Relaxed point defects in Pb3GeS4 (Pm)

Each is one defect in a periodic cell, named by the atoms that it adds and removes. Nearby atoms may have rearranged, and its site needn't be the most stable one. Unless it was free, the lattice is the bulk crystal's, which may come from another functional.

One S vacancy (Ge8Pb24S31), relaxed in r2SCAN:
63
Lattice="8.7358 -8.1058 -0.0343 -8.7358 -8.1058 0.0343 0.0947 24.3173 -11.5867" pbc="T T T"
Pb -4.025 16.208 -11.56
Pb 0.264 12.149 -11.496
Pb 0.391 16.208 -11.455
Pb 0.264 20.268 -11.496
Pb 0.204 8.102 -11.43
Pb -0.966 6.092 -8.56
Pb 3.437 6.073 -8.641
Pb -5.243 10.099 -8.594
Pb -0.966 10.113 -8.56
Pb 3.437 10.132 -8.641
Pb 7.808 10.152 -8.627
Pb -0.928 14.159 -8.593
Pb 3.493 14.211 -8.628
S 1.54 4.043 -8.488
S 5.913 8.102 -8.472
S 1.54 12.162 -8.488
S 1.555 8.102 -8.43
S 1.551 16.208 -8.41
S -2.829 4.057 -8.349
S -2.858 8.102 -8.318
S -2.829 12.147 -8.349
S -0.686 -2.029 -5.953
S -5.026 2.025 -5.96
S -0.686 2.023 -5.953
S 3.701 2.014 -5.955
S 3.709 6.074 -5.994
S -5.035 6.085 -5.921
S -0.634 6.076 -5.931
S -0.634 10.128 -5.931
Pb -3.112 -0.003 -5.718
Pb 1.256 4.014 -5.717
Pb -7.48 4.085 -5.683
Pb 1.222 -0.003 -5.611
Pb 5.595 4.044 -5.566
Pb 1.301 8.102 -5.601
Pb -3.141 4.055 -5.532
Pb -3.14 8.102 -5.544
Ge -1.709 -6.18 -2.811
Ge 2.311 -1.895 -2.768
Ge 7.027 -1.932 -2.845
Ge 2.311 1.888 -2.768
Ge 2.104 -5.733 -2.683
S 0.025 -4.487 -2.655
S -5.022 -4.247 -2.652
S 3.714 -3.865 -2.687
S 3.899 -0.003 -2.659
S 0.025 4.48 -2.655
S -0.26 -8.109 -2.628
Ge -6.632 -2.38 -2.648
Ge -2.469 -1.467 -2.624
S -0.618 -0.003 -2.622
Ge -2.469 1.46 -2.624
S -2.281 -10.111 -0.45
S -2.281 -6.107 -0.45
Pb 4.605 -8.109 -0.363
S -6.807 -6.145 -0.362
S 6.407 -5.975 -0.396
S -2.329 -2.138 -0.362
S 1.928 -1.967 -0.397
S 2.138 -10.146 -0.312
S 2.138 -6.073 -0.312
Pb -4.209 -12.071 0.012
Pb -4.209 -4.147 0.012
